Relaxed structures from a DFT study of the I2 stacking fault on (0001) in a random wurtzite Al0.833Sc0.167N alloy

They can include metastable forms and reference structures, such as a clean host or a free molecule. Learned potentials proposed many of the starting structures, and made any amorphous part.

The alloy (Al60N72Sc12), relaxed in r2SCAN:
144
Lattice="9.5503 -5.5139 0 0 11.0278 0 1.5917 -0.919 15.1496" pbc="T T T"
Sc 7.946 0.979 0.15
Al 3.233 -1.847 0.218
Al 1.587 0.913 0.215
Al 4.706 0.937 0.242
Sc 0.036 3.619 0.16
Al 3.217 3.701 0.244
Al 6.293 3.682 0.219
Al 0.043 9.169 0.211
Al 6.3 -1.848 0.289
Al 4.774 6.442 0.253
Al 7.946 6.411 0.253
Al 1.685 6.469 0.253
N 7.958 -4.461 2.142
N 3.343 -1.893 2.097
N 1.544 1.07 2.092
N 9.551 3.501 2.083
N 6.217 3.572 2.102
N 6.366 -1.797 2.191
N 9.546 -1.813 2.246
N 4.733 0.915 2.166
N 7.971 0.887 2.229
N 3.173 3.697 2.172
N 1.646 6.408 2.18
N 4.792 6.436 2.152
Al 6.357 -3.622 2.745
Sc 1.621 -0.922 2.688
Al 6.364 1.781 2.733
Al 3.132 1.861 2.721
Al 4.763 4.618 2.7
Sc 7.914 4.567 2.716
Al 3.231 7.368 2.738
Al 9.531 -3.623 2.799
Al 4.803 -0.901 2.769
Al 7.965 -0.927 2.789
Al 9.585 1.75 2.775
Al 1.58 4.577 2.778
N 3.017 1.753 4.633
N 6.512 1.755 4.647
N 4.904 4.707 4.586
N 3.197 7.538 4.64
N 9.499 -3.72 4.736
N 6.369 -3.612 4.674
N 7.979 -0.955 4.714
N 4.776 -0.858 4.696
N 9.616 1.783 4.698
N 1.497 4.497 4.704
N 7.953 4.567 4.817
N 1.523 10.096 4.774
Sc 4.771 2.74 5.178
Al 7.952 -2.76 5.32
Al 4.79 -2.681 5.29
Al 3.117 -0.035 5.288
Al 6.424 -0.034 5.278
Al 9.541 -0.041 5.338
Al 1.522 2.698 5.333
Al 8.038 2.7 5.292
Sc 3.182 5.574 5.282
Al 6.404 5.604 5.295
Al 1.589 8.29 5.315
Al 9.516 5.494 5.366
N 4.769 -2.707 7.217
N 3.054 -0.089 7.182
N 6.49 -0.069 7.174
N 8.097 2.659 7.183
N 4.674 2.825 7.218
N 6.361 5.706 7.202
N 1.61 8.245 7.234
N 7.971 -2.761 7.256
N 9.599 -0.026 7.315
N 1.579 2.728 7.316
N 9.501 5.485 7.287
N 3.206 5.557 7.354
Al 6.381 -1.845 7.824
Al 1.552 0.839 7.839
Sc 4.752 0.876 7.84
Al 7.981 0.894 7.823
Al 9.586 3.627 7.843
Sc 6.415 3.727 7.81
Al 3.163 9.165 7.839
Al 7.961 -4.566 7.872
Al 9.533 -1.864 7.866
Al 3.173 3.727 7.87
Al 1.63 6.46 7.874
Al 4.788 6.517 7.866
N 6.313 -1.804 9.728
N 1.604 0.709 9.72
N 7.781 1.016 9.716
N 9.437 -1.905 9.775
N 3.209 -1.847 9.754
N 9.546 3.604 9.755
N 3.325 3.765 9.753
N 7.95 6.396 9.806
N 1.733 6.527 9.754
N 4.827 6.493 9.766
N 4.723 0.933 9.9
N 6.378 3.703 9.867
Al 7.852 -2.769 10.307
Sc 9.524 0.092 10.308
Sc 1.655 2.679 10.305
Al 9.559 5.423 10.328
Al 3.261 5.568 10.339
Al 4.772 -2.738 10.371
Al 3.19 -0.069 10.399
Al 6.316 0.013 10.384
Al 4.812 2.778 10.41
Al 7.935 2.786 10.39
Al 6.332 5.52 10.379
Al 1.634 8.307 10.376
N 7.77 -2.7 12.165
N 9.671 5.409 12.215
N 3.18 5.517 12.245
N 3.233 -0.058 12.296
N 6.348 0.02 12.281
N 4.796 2.741 12.303
N 7.951 2.806 12.297
N 6.211 5.446 12.254
N 1.628 8.298 12.293
N 4.744 8.272 12.29
N 9.541 0.201 12.401
N 1.74 2.651 12.397
Sc 9.511 -1.833 12.779
Sc 7.937 6.398 12.816
Al 3.199 -1.847 12.915
Al 6.3 -1.799 12.876
Al 1.651 0.8 12.863
Al 4.766 0.926 12.87
Al 7.881 0.994 12.886
Al 9.577 3.64 12.894
Al 3.265 3.701 12.882
Al 6.337 3.673 12.88
Al 4.739 6.437 12.879
Al 1.663 6.487 12.863
N 1.575 0.711 14.727
N 1.776 6.489 14.736
N 9.417 -1.914 14.798
N 3.225 -1.843 14.846
N 6.351 -1.809 14.78
N 4.732 0.945 14.79
N 7.771 1.002 14.755
N 9.534 3.63 14.839
N 6.364 3.716 14.791
N 3.334 3.776 14.765
N 4.827 6.459 14.783
N 7.947 6.425 14.892

The alloy (Al60N72Sc12), relaxed in r2SCAN:
144
Lattice="9.5503 -5.5139 0 0 11.0278 0 -1.5917 -0.919 15.1486" pbc="T T T"
Al 3.235 -1.855 0.229
Al 1.604 0.922 0.232
Al 4.723 0.919 0.227
Sc 7.943 0.983 0.186
Sc 0.038 3.627 0.186
Al 3.226 3.696 0.227
Al 6.283 3.679 0.231
Al 7.936 6.411 0.233
Al 1.677 6.489 0.232
Al 0.044 9.19 0.193
Al 6.297 -1.867 0.288
Al 4.768 6.423 0.27
N 7.939 -4.458 2.108
N 3.342 -1.915 2.117
N 4.77 0.87 2.137
N 1.581 1.097 2.128
N 6.198 3.563 2.125
N 3.183 3.685 2.135
N 1.625 6.459 2.14
N 0.006 9.072 2.054
N 6.363 -1.842 2.185
N 4.78 6.392 2.186
N 7.967 0.894 2.283
N 0.015 3.728 2.294
Sc 1.638 -0.903 2.702
Al 3.233 1.861 2.709
Al 1.638 4.643 2.715
Sc 7.899 4.577 2.689
Al 6.34 -3.662 2.767
Al 4.817 -0.938 2.771
Al 7.928 -0.947 2.801
Al 6.34 1.779 2.781
Al -0.051 1.883 2.76
Al 4.732 4.572 2.774
Al 0.026 7.341 2.752
Al 3.22 7.341 2.761
N 3.344 1.764 4.624
N 1.737 4.712 4.601
N 6.311 -3.719 4.714
N 7.834 -1.031 4.723
N 4.798 -0.943 4.694
N -0.17 1.738 4.662
N 6.414 1.792 4.7
N 4.776 4.579 4.703
N 3.191 7.42 4.679
N 0.027 7.532 4.654
N 1.599 -0.852 4.803
N 7.888 4.573 4.775
Sc 1.59 2.737 5.168
Al 4.775 -2.753 5.311
Al 7.879 -2.825 5.339
Al -0.078 -0.044 5.317
Al 3.254 -0.017 5.292
Al 6.353 -0.031 5.343
Al 4.85 2.726 5.27
Al 7.955 2.768 5.315
Al 6.326 5.495 5.334
Sc -0.007 5.556 5.27
Al 3.236 5.603 5.279
Al 1.612 8.339 5.322
N 4.79 -2.755 7.246
N -0.147 -0.096 7.207
N 3.323 -0.059 7.185
N 4.906 2.683 7.165
N 7.975 2.728 7.234
N 1.485 2.815 7.21
N 3.19 5.698 7.189
N 1.591 8.312 7.24
N 7.938 -2.79 7.32
N 6.414 -0.016 7.319
N 0.024 5.55 7.346
N 6.307 5.486 7.261
Al 7.906 -4.676 7.841
Al 3.203 -1.84 7.827
Sc 1.564 0.867 7.833
Al 4.803 0.913 7.822
Al 6.402 3.634 7.835
Sc 3.22 3.724 7.812
Al -0.023 9.158 7.847
Al 6.348 -1.858 7.864
Al 8.002 0.945 7.873
Al -0.014 3.719 7.866
Al 1.609 6.506 7.861
Al 4.779 6.464 7.864
N 7.962 -4.803 9.722
N 3.132 -1.803 9.731
N 4.598 1.024 9.713
N 6.252 -1.904 9.77
N 8.102 1.013 9.754
N 6.362 3.608 9.75
N 0.139 3.762 9.751
N 4.767 6.397 9.802
N 1.644 6.487 9.761
N 0.023 9.179 9.759
N 1.539 0.932 9.896
N 3.191 3.702 9.867
Al 4.671 -2.768 10.308
Sc 8.017 -2.834 10.307
Sc 6.34 0.092 10.301
Al 6.374 5.425 10.335
Al 0.078 5.566 10.339
Al 0.003 -0.068 10.396
Al 3.134 0.015 10.38
Al 1.625 2.776 10.41
Al 4.751 2.789 10.388
Al 7.999 2.793 10.376
Al 3.148 5.519 10.374
Al 1.589 8.287 10.366
N 4.593 -2.699 12.167
N 3.025 5.444 12.246
N 6.489 5.411 12.224
N -0.006 5.518 12.248
N 0.048 -0.054 12.294
N 3.168 0.018 12.28
N 1.609 2.74 12.304
N 4.767 2.805 12.291
N 7.994 2.787 12.294
N 1.561 8.27 12.284
N 8.102 -2.86 12.401
N 6.357 0.198 12.389
Sc 6.327 -1.829 12.794
Sc 4.746 6.395 12.812
Al 8.02 -4.71 12.871
Al 3.116 -1.804 12.871
Al 1.584 0.923 12.866
Al 4.703 0.995 12.883
Al 8.023 0.974 12.859
Al 6.388 3.639 12.893
Al 0.078 3.7 12.883
Al 3.154 3.672 12.874
Al 1.558 6.436 12.876
Al 0.021 9.185 12.911
N 7.951 -4.796 14.742
N -1.423 6.5 14.731
N 6.235 -1.911 14.821
N 3.169 -1.825 14.774
N 1.562 0.938 14.785
N 4.598 1.001 14.753
N 6.34 3.632 14.835
N 3.182 3.712 14.779
N 0.147 3.779 14.77
N 1.648 6.457 14.78
N 0.053 9.195 14.846
N 4.749 6.415 14.883

The alloy (Al60N72Sc12), relaxed in r2SCAN:
144
Lattice="9.5503 -5.5139 0 0 11.0278 0 0 1.838 15.1467" pbc="T T T"
Sc 0.023 3.626 0.148
Al 1.6 0.934 0.224
Al 4.706 0.936 0.242
Sc 7.93 0.976 0.165
Al 3.217 3.706 0.242
Al 6.294 3.674 0.216
Al 0.049 9.166 0.221
Al 3.237 9.178 0.218
Al 6.296 -1.858 0.296
Al 4.779 6.419 0.257
Al 7.948 6.403 0.251
Al 1.674 6.472 0.256
N 1.576 1.122 2.105
N 6.229 3.556 2.095
N 7.964 6.552 2.134
N 0.027 9.012 2.099
N 3.348 9.124 2.093
N 6.354 -1.828 2.201
N 9.511 -1.796 2.228
N 4.726 0.909 2.161
N 7.921 0.882 2.248
N 3.166 3.719 2.166
N 1.624 6.42 2.186
N 4.807 6.384 2.159
Sc 7.931 4.55 2.704
Al 1.55 4.586 2.748
Al 4.779 4.561 2.728
Al 3.253 7.347 2.701
Sc 1.649 10.153 2.657
Al 9.523 -3.608 2.771
Al 4.801 -0.905 2.767
Al 7.929 -0.932 2.809
Al 9.535 1.74 2.783
Al 6.325 1.787 2.774
Al 3.18 1.906 2.754
Al 6.359 7.367 2.753
N 4.939 4.514 4.636
N 3.317 7.46 4.586
N 9.491 -3.692 4.684
N 7.904 -0.965 4.748
N 4.783 -0.85 4.683
N 9.449 1.727 4.707
N 6.384 1.806 4.698
N 3.193 1.902 4.686
N 1.441 4.513 4.661
N 6.373 7.332 4.692
N 1.614 10.295 4.736
N 8.025 4.54 4.796
Sc 3.19 5.495 5.184
Al 7.929 -2.785 5.317
Al 9.48 -0.069 5.341
Al 6.367 -0.001 5.324
Al 3.213 0.086 5.313
Al 1.524 2.713 5.265
Al 4.835 2.73 5.271
Al 6.44 5.483 5.29
Sc 1.592 8.317 5.295
Al 4.827 8.354 5.265
Al 0 11.062 5.339
Al 7.95 2.71 5.355
N 7.908 -2.795 7.248
N 3.192 0.059 7.235
N 1.453 2.657 7.162
N 4.899 2.695 7.169
N 6.485 5.445 7.184
N 3.075 5.577 7.223
N 4.78 8.456 7.178
N 6.383 0.002 7.258
N 9.535 -0.032 7.323
N 8.005 2.731 7.333
N 0.014 11.021 7.254
N 1.616 8.312 7.365
Al 9.506 -1.925 7.826
Al 1.575 0.895 7.845
Al 4.797 0.921 7.831
Sc 3.15 3.627 7.832
Al 6.385 3.668 7.818
Al 7.987 6.392 7.847
Sc 4.805 6.489 7.825
Al 6.375 -1.812 7.855
Al 7.943 0.892 7.876
Al 1.577 6.481 7.877
Al 0.04 9.226 7.876
Al 3.206 9.276 7.859
N 4.726 0.957 9.733
N 0.009 3.46 9.71
N 6.186 3.78 9.711
N 6.361 -1.877 9.794
N 7.848 0.849 9.784
N 1.621 0.912 9.759
N 7.952 6.365 9.757
N 1.73 6.522 9.758
N 0.145 9.289 9.756
N 3.241 9.25 9.763
N 3.128 3.69 9.895
N 4.783 6.463 9.878
Al 7.967 -2.847 10.331
Al 6.261 -0.016 10.305
Sc 7.932 2.852 10.295
Sc 0.064 5.429 10.306
Al 1.672 8.328 10.338
Al 3.183 0.02 10.373
Al 1.597 2.687 10.4
Al 4.724 2.773 10.381
Al 3.216 5.534 10.411
Al 6.342 5.546 10.391
Al 4.743 8.28 10.382
Al 0.043 11.067 10.377
N 8.081 -2.862 12.218
N 6.176 0.052 12.163
N 1.588 8.277 12.247
N 3.151 0 12.295
N 1.641 2.701 12.297
N 4.757 2.777 12.277
N 3.202 5.499 12.301
N 6.361 5.563 12.296
N 4.621 8.205 12.256
N 0.039 11.057 12.295
N 7.949 2.961 12.386
N 0.145 5.408 12.402
Sc 6.346 -1.874 12.82
Sc 7.914 0.929 12.77
Al 1.608 0.913 12.92
Al 4.709 0.958 12.874
Al 0.06 3.557 12.867
Al 3.176 3.685 12.867
Al 6.291 3.75 12.879
Al 4.746 6.428 12.874
Al 7.988 6.395 12.896
Al 1.672 6.46 12.881
Al 0.067 9.244 12.862
Al 3.148 9.192 12.883
N 9.537 -2.046 14.731
N 6.178 3.754 14.745
N 0.174 9.245 14.737
N 7.81 0.845 14.79
N 4.76 0.945 14.779
N 3.147 3.709 14.782
N 7.947 6.38 14.842
N 1.739 6.536 14.766
N 4.775 6.464 14.78
N 3.237 9.208 14.792
N 6.354 -1.854 14.894
N 1.637 0.923 14.86

The alloy (Al60N72Sc12), relaxed in r2SCAN:
144
Lattice="9.5503 -5.5139 0 0 11.0278 0 -1.5917 0.919 15.1461" pbc="T T T"
Al 3.236 -1.855 0.23
Al 1.596 0.909 0.23
Al 4.711 0.922 0.239
Sc 7.925 0.992 0.169
Sc 0.026 3.618 0.168
Al 6.294 3.684 0.227
Al 0.043 9.187 0.204
Al 6.293 -1.858 0.296
Al 3.229 3.696 0.284
Al 4.784 6.432 0.262
Al 7.952 6.406 0.252
Al 1.68 6.487 0.296
N 7.982 -4.456 2.133
N 3.352 -1.921 2.111
N 4.739 0.877 2.147
N 1.561 1.066 2.108
N 6.217 3.579 2.106
N -0.003 9.054 2.06
N 6.363 -1.816 2.189
N 7.899 0.916 2.249
N -0.032 3.72 2.248
N 3.183 3.688 2.244
N 4.824 6.416 2.16
N 1.617 6.451 2.25
Sc 1.639 -0.941 2.694
Al 3.174 1.808 2.728
Al 4.794 4.615 2.749
Sc 7.915 4.581 2.722
Al 6.394 -3.63 2.752
Al 4.809 -0.932 2.784
Al 7.926 -0.902 2.786
Al 6.289 1.812 2.779
Al -0.001 1.902 2.79
Al 1.556 4.594 2.752
Al -0.061 7.329 2.759
Al 3.284 7.344 2.764
N 3.161 1.615 4.611
N 1.458 4.535 4.629
N 4.948 4.7 4.631
N -0.2 7.449 4.638
N 6.463 -3.627 4.664
N 4.8 -0.93 4.698
N 7.902 -0.886 4.693
N 0.015 1.819 4.707
N 6.282 1.862 4.698
N 3.371 7.413 4.652
N 7.971 4.619 4.797
N 1.592 10.012 4.767
Sc 3.225 3.622 5.113
Sc 1.554 6.505 5.159
Al 7.987 -4.584 5.305
Al 3.24 -1.843 5.315
Al 6.374 -1.829 5.292
Al 1.575 0.825 5.276
Al 4.757 0.87 5.289
Al 7.868 0.944 5.274
Al -0.091 3.681 5.256
Al 6.395 3.689 5.318
Al 4.916 6.491 5.255
Al -0.032 9.198 5.332
N 7.999 -4.603 7.22
N 6.36 -1.828 7.226
N 1.586 0.762 7.176
N 4.761 0.897 7.219
N 7.894 0.95 7.228
N 3.273 3.615 7.167
N 6.382 3.66 7.244
N -0.151 3.769 7.175
N 1.477 6.533 7.229
N 4.953 6.508 7.173
N -0.006 9.186 7.235
N 3.221 9.158 7.243
Al 4.817 -2.751 7.843
Al 7.923 -2.782 7.8
Al 3.179 -0.035 7.817
Al 6.338 -0.01 7.814
Sc 1.541 2.732 7.807
Al 4.787 2.735 7.812
Al 7.983 2.772 7.823
Al 6.428 5.499 7.824
Al -0.052 5.579 7.8
Sc 3.216 5.561 7.804
Al 1.583 8.318 7.841
Al -0.001 10.988 7.831
N 7.972 -2.937 9.704
N 6.267 -0.062 9.749
N 3.135 0.027 9.73
N 4.628 2.838 9.725
N 8.103 2.831 9.728
N 6.373 5.45 9.749
N 0.127 5.593 9.719
N 0.027 -0.009 9.756
N 4.775 8.227 9.797
N 1.635 8.317 9.758
N 1.544 2.776 9.891
N 3.192 5.533 9.876
Al 4.682 -0.932 10.308
Al 6.389 7.265 10.337
Sc 8.025 -0.987 10.357
Al 1.591 -0.909 10.374
Al 0.008 1.775 10.395
Al 3.134 1.853 10.381
Sc 6.355 1.923 10.354
Al 1.62 4.617 10.416
Al 4.756 4.623 10.389
Al 8.007 4.617 10.372
Al 0.077 7.391 10.352
Al 3.15 7.352 10.382
N 4.595 -0.863 12.166
N 6.499 7.248 12.221
N 0.052 1.782 12.296
N 3.164 1.857 12.285
N 1.603 4.582 12.314
N 4.768 4.644 12.297
N 7.998 4.611 12.295
N -0.006 7.346 12.262
N 3.027 7.283 12.261
N 1.562 10.1 12.292
N 8.107 -1.017 12.448
N 6.361 2.036 12.435
Sc 6.32 0.005 12.813
Sc 4.757 8.231 12.811
Al 8.025 -2.88 12.879
Al 0.022 -0.01 12.91
Al 3.116 0.034 12.871
Al 1.583 2.765 12.877
Al 4.693 2.835 12.889
Al 8.034 2.808 12.887
Al 0.088 5.541 12.925
Al 3.152 5.508 12.883
Al 6.395 5.475 12.889
Al 1.557 8.269 12.891
N 7.952 -2.969 14.738
N 6.224 -0.068 14.823
N 0.052 -0.005 14.841
N 3.166 0.017 14.774
N 1.553 2.786 14.803
N 4.579 2.846 14.753
N 3.177 5.548 14.797
N 6.348 5.469 14.827
N 0.157 5.621 14.821
N -1.41 8.329 14.76
N 1.644 8.288 14.8
N 4.768 8.258 14.886

The alloy (Al60N72Sc12), relaxed in r2SCAN:
144
Lattice="9.5503 -5.5139 0 0 11.0278 0 0 -1.838 15.1562" pbc="T T T"
Sc 0.026 3.621 0.149
Al 7.949 -4.619 0.246
Al 3.232 -1.854 0.224
Al 1.596 0.909 0.229
Al 4.711 0.924 0.241
Sc 7.93 0.99 0.17
Al 6.294 3.685 0.223
Al 0.05 9.186 0.202
Al 6.296 -1.861 0.291
Al 3.228 3.697 0.274
Al 4.784 6.428 0.255
Al 1.679 6.485 0.278
N 7.972 -4.453 2.126
N 3.342 -1.923 2.105
N 1.561 1.07 2.11
N 6.22 3.582 2.103
N 0.014 9.053 2.062
N 6.368 -1.824 2.187
N 9.516 -1.793 2.224
N 4.74 0.881 2.154
N 3.179 3.692 2.227
N 1.618 6.445 2.22
N 4.822 6.405 2.153
N 7.916 0.911 2.254
Sc 1.643 -0.927 2.712
Al 3.172 1.826 2.732
Al 1.55 4.597 2.735
Sc 7.927 4.585 2.702
Al 3.275 7.331 2.741
Al 6.379 -3.641 2.759
Al 9.537 -3.603 2.774
Al 4.809 -0.941 2.762
Al 7.934 -0.911 2.79
Al 6.307 1.815 2.766
Al 9.514 1.809 2.762
Al 4.787 4.604 2.753
N 3.162 1.652 4.625
N 9.396 1.933 4.648
N 1.436 4.54 4.605
N 4.938 4.672 4.643
N 3.358 7.392 4.619
N 6.425 -3.651 4.683
N 9.53 -3.675 4.683
N 4.798 -0.947 4.664
N 7.911 -0.905 4.707
N 6.323 1.867 4.676
N 1.604 -0.957 4.801
N 8.008 4.636 4.773
Al 4.784 0.865 5.213
Sc 3.183 3.656 5.161
Sc 1.582 6.48 5.209
Al 7.97 -4.575 5.308
Al 3.237 -1.867 5.277
Al 6.365 -1.842 5.286
Al 9.472 -1.847 5.284
Al 1.54 0.903 5.282
Al 7.902 0.934 5.266
Al 6.439 3.702 5.288
Al 9.542 3.69 5.334
Al 4.873 6.457 5.279
N 4.853 0.848 7.096
N 7.953 -4.577 7.241
N 3.191 -2.007 7.175
N 6.356 -1.857 7.218
N 9.49 -1.81 7.235
N 7.967 0.911 7.213
N 1.446 1.015 7.192
N 6.52 3.738 7.198
N 3.075 3.764 7.229
N 4.814 6.403 7.221
N 0.036 9.161 7.241
N 1.592 6.435 7.294
Al 9.515 -5.543 7.807
Al 4.781 -2.797 7.816
Al 7.928 -2.761 7.824
Sc 3.139 -0.034 7.801
Al 6.368 -0.014 7.785
Al 8.009 2.734 7.832
Al 1.542 2.823 7.813
Sc 4.8 2.777 7.816
Al 0.015 5.533 7.823
Al 6.404 5.519 7.843
Al 3.184 5.555 7.845
Al 1.6 8.235 7.855
N 4.729 -2.732 9.73
N 0.013 -0.18 9.71
N 6.206 0.092 9.701
N 1.717 2.84 9.728
N 0.132 5.588 9.735
N 7.855 -2.813 9.758
N 7.962 2.69 9.756
N 6.366 5.471 9.799
N 3.232 5.558 9.763
N 1.623 8.268 9.774
N 3.137 0.022 9.886
N 4.779 2.772 9.884
Al 6.273 -3.689 10.313
Al 7.98 4.508 10.342
Al 1.601 -0.976 10.403
Al 4.725 -0.903 10.379
Sc 7.932 -0.825 10.352
Sc 0.062 1.772 10.361
Al 3.208 1.86 10.423
Al 6.345 1.866 10.394
Al 1.665 4.64 10.353
Al 4.742 4.593 10.386
Al 0.048 7.376 10.378
Al 3.186 7.361 10.38
N 6.185 -3.62 12.171
N 8.091 4.49 12.226
N 1.645 -0.971 12.302
N 4.757 -0.899 12.285
N 3.194 1.823 12.318
N 6.36 1.885 12.302
N 4.62 4.524 12.265
N 1.585 4.592 12.263
N 3.156 7.344 12.298
N 0.04 7.371 12.299
N 7.949 -0.716 12.432
N 0.145 1.74 12.452
Sc 7.909 -2.747 12.813
Sc 6.348 5.475 12.815
Al 4.709 -2.722 12.879
Al 0.066 -0.123 12.884
Al 3.176 0.008 12.884
Al 6.285 0.078 12.899
Al 4.744 2.75 12.886
Al 7.988 2.717 12.896
Al 1.679 2.786 12.923
Al 3.15 5.513 12.893
Al 0.072 5.567 12.887
Al 1.614 8.263 12.912
N 9.544 -5.727 14.744
N 7.813 -2.822 14.822
N 4.758 -2.739 14.785
N 3.146 0.028 14.809
N 6.173 0.087 14.764
N 7.942 2.711 14.837
N 4.77 2.789 14.797
N 1.75 2.863 14.814
N 3.237 5.531 14.802
N 0.18 5.573 14.76
N 1.644 8.269 14.843
N 6.358 5.5 14.888

The alloy (Al60N72Sc12), relaxed in r2SCAN:
144
Lattice="9.5503 -5.5139 0 0 11.0278 0 1.5917 0.919 15.1552" pbc="T T T"
Al 1.6 0.91 0.225
Al 4.71 0.922 0.234
Sc 7.932 0.986 0.171
Sc 0.028 3.622 0.153
Al 6.293 3.683 0.23
Al 7.952 6.411 0.248
Al 0.048 9.184 0.201
Al 3.233 9.175 0.222
Al 6.298 -1.859 0.289
Al 3.225 3.696 0.269
Al 4.781 6.43 0.263
Al 1.676 6.485 0.272
N 4.738 0.876 2.144
N 1.573 1.069 2.104
N 9.56 3.535 2.061
N 6.215 3.577 2.115
N 7.983 6.578 2.132
N 3.344 9.111 2.099
N 6.373 -1.823 2.186
N 9.526 -1.792 2.23
N 3.175 3.692 2.22
N 1.614 6.448 2.21
N 4.815 6.412 2.163
N 7.917 0.906 2.256
Al 3.18 1.828 2.734
Al 1.557 4.606 2.739
Al 4.775 4.606 2.749
Sc 7.926 4.584 2.699
Al 3.257 7.344 2.738
Sc 1.64 10.098 2.703
Al 9.56 -3.604 2.773
Al 4.812 -0.942 2.763
Al 7.94 -0.916 2.793
Al 6.299 1.797 2.763
Al 9.513 1.807 2.768
Al 6.385 7.388 2.755
N 3.179 1.657 4.629
N 1.451 4.563 4.613
N 4.914 4.682 4.638
N 3.315 7.429 4.614
N 9.582 -3.68 4.681
N 4.806 -0.957 4.667
N 7.925 -0.917 4.71
N 6.304 1.829 4.669
N 9.388 1.931 4.659
N 6.433 7.37 4.681
N 7.987 4.632 4.774
N 1.587 10.06 4.786
Sc 3.178 3.658 5.192
Al 6.408 3.667 5.239
Al 4.833 6.491 5.232
Al 6.379 -1.851 5.292
Al 9.496 -1.852 5.281
Al 4.771 0.839 5.251
Al 1.587 0.871 5.295
Al 7.893 0.923 5.265
Al 9.527 3.695 5.342
Sc 1.568 6.494 5.255
Al 8.013 6.464 5.282
Al 3.227 9.199 5.291
N 6.447 3.599 7.118
N 4.666 6.52 7.138
N 6.387 -1.871 7.225
N 9.535 -1.828 7.223
N 4.765 0.755 7.155
N 1.621 0.902 7.21
N 7.942 0.9 7.209
N 8.114 6.512 7.195
N 3.188 9.183 7.204
N 9.565 3.66 7.267
N 3.045 3.767 7.28
N 1.536 6.467 7.373
Al 7.985 -2.746 7.845
Al 3.181 -0.043 7.817
Al 6.36 -0.039 7.804
Al 9.509 -0.012 7.84
Al 1.545 2.724 7.815
Sc 4.744 2.711 7.84
Al 7.959 2.735 7.803
Sc 6.388 5.542 7.785
Al 9.597 5.503 7.834
Al 3.161 5.587 7.844
Al 4.767 8.301 7.813
Al 1.625 8.307 7.857
N 3.21 -0.003 9.745
N 6.315 0.026 9.722
N 1.593 2.57 9.718
N 7.802 2.84 9.716
N 3.343 5.611 9.746
N 4.819 8.311 9.736
N 7.95 -2.797 9.798
N 9.438 -0.069 9.775
N 9.553 5.456 9.757
N 1.747 8.371 9.753
N 4.734 2.773 9.913
N 6.377 5.528 9.861
Al 9.561 -3.758 10.348
Al 7.855 -0.935 10.318
Sc 9.541 1.93 10.341
Sc 1.668 4.532 10.342
Al 4.772 -0.912 10.363
Al 3.188 1.776 10.4
Al 6.323 1.846 10.392
Al 4.815 4.617 10.43
Al 7.939 4.623 10.39
Al 6.331 7.347 10.374
Al 3.266 7.404 10.364
Al 1.64 10.149 10.384
N 9.675 -3.777 12.232
N 7.77 -0.867 12.175
N 4.743 -0.928 12.285
N 3.233 1.782 12.299
N 6.352 1.853 12.292
N 4.793 4.581 12.323
N 7.951 4.644 12.3
N 6.207 7.279 12.254
N 3.178 7.353 12.268
N 1.629 10.136 12.302
N 9.543 2.04 12.421
N 1.742 4.497 12.433
Sc 7.932 -2.798 12.82
Sc 9.502 0.006 12.798
Al 3.205 -0.009 12.913
Al 6.297 0.031 12.878
Al 1.656 2.637 12.879
Al 4.768 2.763 12.878
Al 7.88 2.835 12.896
Al 3.272 5.542 12.916
Al 6.338 5.508 12.891
Al 9.576 5.478 12.9
Al 1.663 8.327 12.883
Al 4.741 8.27 12.892
N 1.587 2.547 14.741
N 9.407 -0.068 14.812
N 3.235 -0.003 14.841
N 6.349 0.016 14.781
N 4.739 2.785 14.801
N 7.769 2.844 14.763
N 6.363 5.549 14.803
N 9.531 5.47 14.843
N 3.34 5.62 14.807
N 1.768 8.331 14.754
N 4.829 8.289 14.8
N 7.949 -2.772 14.894
